Relaxed structures from a DFT study of these cases:
- MoOF4 adsorbed on bare Ru(0001)
- the reaction MoOF4 → MoOF3* + F* on bare Ru(0001)
- the reaction MoOF4 → MoF4* + O* on bare Ru(0001)

They can include metastable forms and reference structures, such as a clean host or a free molecule. Learned potentials proposed many of the starting structures, and made any amorphous part.

A slab (F4MoORu64), relaxed in r2SCAN+rVV10 with the first 32 atoms held:
70
Lattice="10.788 0 0 -5.394 9.3427 0 0 0 25" pbc="T T F"
Ru 0 1.557 6
Ru 2.697 1.557 6
Ru 5.394 1.557 6
Ru 8.091 1.557 6
Ru -1.348 3.893 6
Ru 1.348 3.893 6
Ru 4.045 3.893 6
Ru 6.743 3.893 6
Ru -2.697 6.228 6
Ru 0 6.228 6
Ru 2.697 6.228 6
Ru 5.394 6.228 6
Ru -4.045 8.564 6
Ru -1.348 8.564 6
Ru 1.348 8.564 6
Ru 4.045 8.564 6
Ru 1.348 0.779 8.126
Ru 4.045 0.779 8.126
Ru 6.743 0.779 8.126
Ru 9.44 0.779 8.126
Ru 0 3.114 8.126
Ru 2.697 3.114 8.126
Ru 5.394 3.114 8.126
Ru 8.091 3.114 8.126
Ru -1.348 5.45 8.126
Ru 1.348 5.45 8.126
Ru 4.045 5.45 8.126
Ru 6.743 5.45 8.126
Ru -2.697 7.786 8.126
Ru 0 7.786 8.126
Ru 2.697 7.786 8.126
Ru 5.394 7.786 8.126
Ru -0.004 1.562 10.245
Ru 2.699 1.554 10.231
Ru 8.085 1.561 10.247
Ru 5.397 6.228 10.23
Ru 4.039 8.565 10.245
Ru 5.389 1.569 10.263
Ru -1.356 3.893 10.259
Ru 1.351 3.9 10.273
Ru 4.034 3.899 10.275
Ru 6.73 3.891 10.262
Ru -2.695 6.23 10.259
Ru -0.006 6.232 10.255
Ru 2.691 6.223 10.273
Ru -4.056 8.57 10.258
Ru -1.348 8.562 10.259
Ru 1.345 8.57 10.259
Ru 4.05 0.726 12.289
Ru 1.348 0.759 12.281
Ru 6.744 0.777 12.299
Ru 9.426 0.786 12.297
Ru -0.053 3.106 12.291
Ru 8.093 3.114 12.299
Ru -1.366 5.45 12.294
Ru 1.343 5.453 12.347
Ru 6.79 5.473 12.289
Ru -2.71 7.793 12.295
Ru -0.009 7.801 12.294
Ru 2.679 7.836 12.291
Ru 5.41 7.796 12.28
Ru 2.601 3.047 12.372
Ru 5.41 3.105 12.361
Ru 4.055 5.566 12.372
O 5.178 3.238 14.449
F 1.751 5.217 14.355
F 2.409 2.588 14.471
Mo 3.668 4.11 14.472
F 4.358 5.961 14.472
F 3.25 4.349 16.28

A slab (F4MoORu64), relaxed in r2SCAN+rVV10 with the first 32 atoms held:
70
Lattice="10.788 0 0 -5.394 9.3427 0 0 0 25" pbc="T T F"
Ru 0 1.557 6
Ru 2.697 1.557 6
Ru 5.394 1.557 6
Ru 8.091 1.557 6
Ru -1.348 3.893 6
Ru 1.348 3.893 6
Ru 4.045 3.893 6
Ru 6.743 3.893 6
Ru -2.697 6.228 6
Ru 0 6.228 6
Ru 2.697 6.228 6
Ru 5.394 6.228 6
Ru -4.045 8.564 6
Ru -1.348 8.564 6
Ru 1.348 8.564 6
Ru 4.045 8.564 6
Ru 1.348 0.779 8.126
Ru 4.045 0.779 8.126
Ru 6.743 0.779 8.126
Ru 9.44 0.779 8.126
Ru 0 3.114 8.126
Ru 2.697 3.114 8.126
Ru 5.394 3.114 8.126
Ru 8.091 3.114 8.126
Ru -1.348 5.45 8.126
Ru 1.348 5.45 8.126
Ru 4.045 5.45 8.126
Ru 6.743 5.45 8.126
Ru -2.697 7.786 8.126
Ru 0 7.786 8.126
Ru 2.697 7.786 8.126
Ru 5.394 7.786 8.126
Ru -0.004 6.227 10.247
Ru 2.697 6.227 10.247
Ru -1.347 8.575 10.239
Ru 4.039 8.575 10.239
Ru 0.005 1.555 10.264
Ru 2.687 1.555 10.263
Ru 5.39 1.563 10.262
Ru 8.09 1.563 10.263
Ru -1.347 3.894 10.259
Ru 1.347 3.891 10.251
Ru 4.039 3.894 10.258
Ru 6.74 3.902 10.268
Ru -2.699 6.223 10.261
Ru 5.391 6.223 10.261
Ru -4.048 8.564 10.274
Ru 1.346 8.561 10.256
Ru 4.076 0.809 12.291
Ru 6.738 0.775 12.3
Ru 9.403 0.81 12.292
Ru -0.003 3.124 12.304
Ru 2.693 3.122 12.303
Ru 5.386 3.11 12.3
Ru 8.092 3.109 12.3
Ru -1.323 5.423 12.291
Ru 4.013 5.422 12.292
Ru 6.739 5.45 12.347
Ru 1.346 5.451 12.302
Ru -2.626 7.779 12.294
Ru 0.02 7.795 12.281
Ru 2.671 7.796 12.281
Ru 5.315 7.778 12.295
Ru 1.345 0.782 12.35
F -2.227 7.801 14.457
F 4.918 7.799 14.458
F 1.343 0.34 14.565
F 6.741 5.918 14.563
Mo -4.048 7.801 15.156
O -4.049 7.795 16.805

A slab (F4MoORu64), relaxed in r2SCAN+rVV10 with the first 32 atoms held:
70
Lattice="10.788 0 0 -5.394 9.3427 0 0 0 25" pbc="T T F"
Ru 0 1.557 6
Ru 2.697 1.557 6
Ru 5.394 1.557 6
Ru 8.091 1.557 6
Ru -1.348 3.893 6
Ru 1.348 3.893 6
Ru 4.045 3.893 6
Ru 6.743 3.893 6
Ru -2.697 6.228 6
Ru 0 6.228 6
Ru 2.697 6.228 6
Ru 5.394 6.228 6
Ru -4.045 8.564 6
Ru -1.348 8.564 6
Ru 1.348 8.564 6
Ru 4.045 8.564 6
Ru 1.348 0.779 8.126
Ru 4.045 0.779 8.126
Ru 6.743 0.779 8.126
Ru 9.44 0.779 8.126
Ru 0 3.114 8.126
Ru 2.697 3.114 8.126
Ru 5.394 3.114 8.126
Ru 8.091 3.114 8.126
Ru -1.348 5.45 8.126
Ru 1.348 5.45 8.126
Ru 4.045 5.45 8.126
Ru 6.743 5.45 8.126
Ru -2.697 7.786 8.126
Ru 0 7.786 8.126
Ru 2.697 7.786 8.126
Ru 5.394 7.786 8.126
Ru 0.003 1.562 10.248
Ru 2.701 6.208 10.216
Ru 1.334 8.579 10.217
Ru 4.049 8.569 10.241
Ru 2.696 1.557 10.271
Ru 5.391 1.568 10.265
Ru 8.082 1.56 10.272
Ru -1.351 3.893 10.253
Ru 1.344 3.896 10.256
Ru 4.052 3.89 10.264
Ru 6.74 3.894 10.265
Ru -2.702 6.231 10.253
Ru 0.001 6.232 10.261
Ru 5.387 6.225 10.275
Ru -4.047 8.568 10.257
Ru -1.352 8.563 10.258
Ru 1.389 0.813 12.301
Ru 4.029 0.781 12.298
Ru 9.464 0.827 12.32
Ru 0.014 3.136 12.296
Ru 2.69 3.103 12.296
Ru 5.396 3.122 12.304
Ru 8.087 3.146 12.304
Ru -1.359 5.448 12.306
Ru 6.765 5.432 12.302
Ru 1.325 5.458 12.293
Ru -2.68 7.796 12.295
Ru 0 7.769 12.292
Ru 2.64 7.755 12.259
Ru 5.456 7.766 12.345
Ru 6.729 0.765 12.354
Ru 4.024 5.463 12.355
O 9.499 0.631 14.342
F 3.674 6.06 14.324
F 7.017 0.112 14.373
Mo 3.449 8.328 14.447
F 5.382 7.802 14.487
F 2.618 7.746 15.988

A slab (F4MoORu64), relaxed in r2SCAN+rVV10 with the first 32 atoms held:
70
Lattice="10.788 0 0 -5.394 9.3427 0 0 0 25" pbc="T T F"
Ru 0 1.557 6
Ru 2.697 1.557 6
Ru 5.394 1.557 6
Ru 8.091 1.557 6
Ru -1.348 3.893 6
Ru 1.348 3.893 6
Ru 4.045 3.893 6
Ru 6.743 3.893 6
Ru -2.697 6.228 6
Ru 0 6.228 6
Ru 2.697 6.228 6
Ru 5.394 6.228 6
Ru -4.045 8.564 6
Ru -1.348 8.564 6
Ru 1.348 8.564 6
Ru 4.045 8.564 6
Ru 1.348 0.779 8.126
Ru 4.045 0.779 8.126
Ru 6.743 0.779 8.126
Ru 9.44 0.779 8.126
Ru 0 3.114 8.126
Ru 2.697 3.114 8.126
Ru 5.394 3.114 8.126
Ru 8.091 3.114 8.126
Ru -1.348 5.45 8.126
Ru 1.348 5.45 8.126
Ru 4.045 5.45 8.126
Ru 6.743 5.45 8.126
Ru -2.697 7.786 8.126
Ru 0 7.786 8.126
Ru 2.697 7.786 8.126
Ru 5.394 7.786 8.126
Ru -1.359 3.894 10.217
Ru 0.001 6.225 10.246
Ru -4.052 8.556 10.229
Ru -1.346 8.569 10.245
Ru 1.352 8.567 10.248
Ru 0.003 1.564 10.26
Ru 2.698 1.563 10.264
Ru 5.398 1.557 10.261
Ru 8.104 1.558 10.271
Ru 1.345 3.884 10.264
Ru 4.044 3.893 10.264
Ru 6.736 3.891 10.261
Ru -2.69 6.233 10.264
Ru 2.694 6.234 10.262
Ru 5.386 6.228 10.263
Ru 4.048 8.578 10.268
Ru 1.431 0.695 12.324
Ru 4.092 0.77 12.293
Ru 6.734 0.778 12.3
Ru 5.404 3.111 12.298
Ru 8.043 3.138 12.289
Ru -1.37 5.454 12.285
Ru 1.362 5.491 12.289
Ru 4.048 5.465 12.299
Ru 6.744 5.457 12.294
Ru 5.392 7.739 12.293
Ru -2.698 7.762 12.284
Ru 0.007 7.793 12.296
Ru 2.694 7.79 12.299
Ru 9.415 0.771 12.373
Ru 2.702 3.125 12.355
Ru -0.022 3.216 12.385
O 1.53 0.426 14.353
F -0.373 3.783 14.384
Mo 0.533 1.889 14.452
F 2.227 3.007 14.462
F 9.572 1.01 14.564
F 0.503 2.189 16.303

A slab (F4MoORu64), relaxed in r2SCAN+rVV10 with the first 32 atoms held:
70
Lattice="10.788 0 0 -5.394 9.3427 0 0 0 25" pbc="T T F"
Ru 0 1.557 6
Ru 2.697 1.557 6
Ru 5.394 1.557 6
Ru 8.091 1.557 6
Ru -1.348 3.893 6
Ru 1.348 3.893 6
Ru 4.045 3.893 6
Ru 6.743 3.893 6
Ru -2.697 6.228 6
Ru 0 6.228 6
Ru 2.697 6.228 6
Ru 5.394 6.228 6
Ru -4.045 8.564 6
Ru -1.348 8.564 6
Ru 1.348 8.564 6
Ru 4.045 8.564 6
Ru 1.348 0.779 8.126
Ru 4.045 0.779 8.126
Ru 6.743 0.779 8.126
Ru 9.44 0.779 8.126
Ru 0 3.114 8.126
Ru 2.697 3.114 8.126
Ru 5.394 3.114 8.126
Ru 8.091 3.114 8.126
Ru -1.348 5.45 8.126
Ru 1.348 5.45 8.126
Ru 4.045 5.45 8.126
Ru 6.743 5.45 8.126
Ru -2.697 7.786 8.126
Ru 0 7.786 8.126
Ru 2.697 7.786 8.126
Ru 5.394 7.786 8.126
Ru 2.693 1.552 10.243
Ru 1.342 3.889 10.246
Ru -0.009 6.236 10.248
Ru 5.394 6.203 10.2
Ru 4.03 8.583 10.242
Ru -0.001 1.554 10.281
Ru 5.397 1.56 10.265
Ru 8.091 1.568 10.274
Ru -1.351 3.9 10.266
Ru 4.039 3.899 10.256
Ru 6.751 3.896 10.265
Ru -2.707 6.233 10.283
Ru 2.698 6.232 10.254
Ru -4.056 8.579 10.25
Ru -1.357 8.573 10.261
Ru 1.343 8.564 10.254
Ru 4.1 0.821 12.295
Ru 6.734 0.78 12.3
Ru 2.709 3.13 12.282
Ru 5.387 3.106 12.296
Ru 8.081 3.145 12.308
Ru -0.006 3.154 12.301
Ru -1.331 5.438 12.306
Ru 4.029 5.437 12.287
Ru 1.334 5.453 12.297
Ru 5.33 7.737 12.275
Ru 0.024 7.796 12.295
Ru 2.663 7.78 12.288
Ru 9.438 0.768 12.354
Ru 1.358 0.864 12.401
Ru 6.723 5.466 12.365
Ru -2.635 7.781 12.355
O 5.848 6.741 14.005
F 9.994 0.24 14.442
Mo -4.456 8.535 14.373
F 1.821 0.993 14.505
F -2.602 7.864 14.511
F -4.78 8.447 16.22

A slab (F4MoORu64), relaxed in r2SCAN+rVV10 with the first 32 atoms held:
70
Lattice="10.788 0 0 -5.394 9.3427 0 0 0 25" pbc="T T F"
Ru 0 1.557 6
Ru 2.697 1.557 6
Ru 5.394 1.557 6
Ru 8.091 1.557 6
Ru -1.348 3.893 6
Ru 1.348 3.893 6
Ru 4.045 3.893 6
Ru 6.743 3.893 6
Ru -2.697 6.228 6
Ru 0 6.228 6
Ru 2.697 6.228 6
Ru 5.394 6.228 6
Ru -4.045 8.564 6
Ru -1.348 8.564 6
Ru 1.348 8.564 6
Ru 4.045 8.564 6
Ru 1.348 0.779 8.126
Ru 4.045 0.779 8.126
Ru 6.743 0.779 8.126
Ru 9.44 0.779 8.126
Ru 0 3.114 8.126
Ru 2.697 3.114 8.126
Ru 5.394 3.114 8.126
Ru 8.091 3.114 8.126
Ru -1.348 5.45 8.126
Ru 1.348 5.45 8.126
Ru 4.045 5.45 8.126
Ru 6.743 5.45 8.126
Ru -2.697 7.786 8.126
Ru 0 7.786 8.126
Ru 2.697 7.786 8.126
Ru 5.394 7.786 8.126
Ru 5.392 1.556 10.25
Ru 4.024 3.897 10.216
Ru 6.761 3.898 10.216
Ru -0.002 1.558 10.261
Ru 2.694 1.563 10.271
Ru 8.091 1.562 10.27
Ru -1.344 3.888 10.265
Ru 1.339 3.889 10.264
Ru -2.701 6.233 10.256
Ru -0.002 6.229 10.271
Ru 2.696 6.233 10.257
Ru 5.392 6.224 10.258
Ru -4.045 8.566 10.253
Ru -1.349 8.559 10.254
Ru 1.345 8.559 10.254
Ru 4.041 8.567 10.253
Ru 4.012 0.735 12.324
Ru 6.77 0.735 12.324
Ru 1.319 0.765 12.3
Ru 9.463 0.765 12.3
Ru -0.003 3.111 12.302
Ru 2.712 3.119 12.343
Ru 8.069 3.12 12.344
Ru 5.391 3.196 12.276
Ru -1.343 5.459 12.298
Ru 1.338 5.459 12.298
Ru 4.052 5.47 12.291
Ru 6.73 5.47 12.291
Ru -0.003 7.736 12.298
Ru -2.706 7.769 12.296
Ru 2.7 7.769 12.296
Ru 5.391 7.795 12.304
F 3.348 3.076 14.342
F 7.435 3.069 14.344
F 4.162 0.795 14.492
F 6.617 0.792 14.494
Mo 5.391 2.353 14.567
O 5.391 3.435 15.837

A slab (F4MoORu64), relaxed in r2SCAN+rVV10 with the first 32 atoms held:
70
Lattice="10.788 0 0 -5.394 9.3427 0 0 0 25" pbc="T T F"
Ru 0 1.557 6
Ru 2.697 1.557 6
Ru 5.394 1.557 6
Ru 8.091 1.557 6
Ru -1.348 3.893 6
Ru 1.348 3.893 6
Ru 4.045 3.893 6
Ru 6.743 3.893 6
Ru -2.697 6.228 6
Ru 0 6.228 6
Ru 2.697 6.228 6
Ru 5.394 6.228 6
Ru -4.045 8.564 6
Ru -1.348 8.564 6
Ru 1.348 8.564 6
Ru 4.045 8.564 6
Ru 1.348 0.779 8.126
Ru 4.045 0.779 8.126
Ru 6.743 0.779 8.126
Ru 9.44 0.779 8.126
Ru 0 3.114 8.126
Ru 2.697 3.114 8.126
Ru 5.394 3.114 8.126
Ru 8.091 3.114 8.126
Ru -1.348 5.45 8.126
Ru 1.348 5.45 8.126
Ru 4.045 5.45 8.126
Ru 6.743 5.45 8.126
Ru -2.697 7.786 8.126
Ru 0 7.786 8.126
Ru 2.697 7.786 8.126
Ru 5.394 7.786 8.126
Ru 0.01 1.568 10.238
Ru 2.697 6.218 10.209
Ru 1.342 8.568 10.234
Ru 2.69 1.55 10.256
Ru 5.392 1.564 10.251
Ru 8.08 1.562 10.263
Ru -1.353 3.892 10.251
Ru 1.34 3.899 10.271
Ru 4.05 3.894 10.252
Ru 6.746 3.898 10.275
Ru -2.703 6.235 10.256
Ru 0.007 6.238 10.256
Ru 5.392 6.237 10.262
Ru -4.053 8.56 10.27
Ru -1.351 8.561 10.274
Ru 4.045 8.564 10.253
Ru 1.348 0.783 12.29
Ru 4.027 0.801 12.302
Ru 6.724 0.774 12.335
Ru 9.474 0.856 12.306
Ru 0.004 3.148 12.29
Ru 2.705 3.106 12.304
Ru 5.376 3.118 12.302
Ru 8.093 3.156 12.298
Ru -1.351 5.453 12.302
Ru 1.341 5.469 12.3
Ru 4.027 5.462 12.283
Ru 6.754 5.453 12.3
Ru 2.671 7.743 12.349
Ru -2.696 7.781 12.301
Ru -0.007 7.753 12.301
Ru 5.418 7.761 12.373
F 4.062 2.328 13.934
O 9.424 0.821 14.327
F 6.849 0.338 14.492
Mo 3.167 8.616 14.474
F 4.904 7.666 14.585
F 2.502 7.643 15.903

A slab (F4MoORu64), relaxed in r2SCAN+rVV10 with the first 32 atoms held:
70
Lattice="10.788 0 0 -5.394 9.3427 0 0 0 25" pbc="T T F"
Ru 0 1.557 6
Ru 2.697 1.557 6
Ru 5.394 1.557 6
Ru 8.091 1.557 6
Ru -1.348 3.893 6
Ru 1.348 3.893 6
Ru 4.045 3.893 6
Ru 6.743 3.893 6
Ru -2.697 6.228 6
Ru 0 6.228 6
Ru 2.697 6.228 6
Ru 5.394 6.228 6
Ru -4.045 8.564 6
Ru -1.348 8.564 6
Ru 1.348 8.564 6
Ru 4.045 8.564 6
Ru 1.348 0.779 8.126
Ru 4.045 0.779 8.126
Ru 6.743 0.779 8.126
Ru 9.44 0.779 8.126
Ru 0 3.114 8.126
Ru 2.697 3.114 8.126
Ru 5.394 3.114 8.126
Ru 8.091 3.114 8.126
Ru -1.348 5.45 8.126
Ru 1.348 5.45 8.126
Ru 4.045 5.45 8.126
Ru 6.743 5.45 8.126
Ru -2.697 7.786 8.126
Ru 0 7.786 8.126
Ru 2.697 7.786 8.126
Ru 5.394 7.786 8.126
Ru 0.001 1.561 10.24
Ru 5.391 1.559 10.247
Ru 8.089 1.56 10.245
Ru 6.741 3.894 10.244
Ru -2.698 6.233 10.24
Ru 2.709 6.241 10.186
Ru 2.692 1.555 10.251
Ru -1.345 3.898 10.267
Ru 1.341 3.901 10.276
Ru 4.038 3.901 10.267
Ru 0.003 6.222 10.276
Ru 5.393 6.218 10.265
Ru -4.033 8.575 10.26
Ru -1.355 8.564 10.25
Ru 1.35 8.558 10.267
Ru 4.032 8.571 10.266
Ru 1.356 0.77 12.293
Ru 4.049 0.784 12.296
Ru 6.749 0.757 12.3
Ru 9.419 0.754 12.288
Ru 2.712 3.051 12.309
Ru 5.374 3.136 12.301
Ru 8.044 3.092 12.283
Ru 6.704 5.452 12.289
Ru -2.704 7.802 12.294
Ru -0.051 7.836 12.31
Ru 5.436 7.814 12.289
Ru -0.023 3.089 12.407
Ru 1.328 5.44 12.406
Ru 4.126 5.414 12.359
Ru -1.389 5.452 12.395
Ru 2.702 7.877 12.358
O 2.797 6.289 13.501
Mo 0.263 4.809 14.497
F -1.659 5.222 14.546
F -0.345 2.936 14.554
F 0.473 6.498 15.247
F 1.827 4.16 15.262
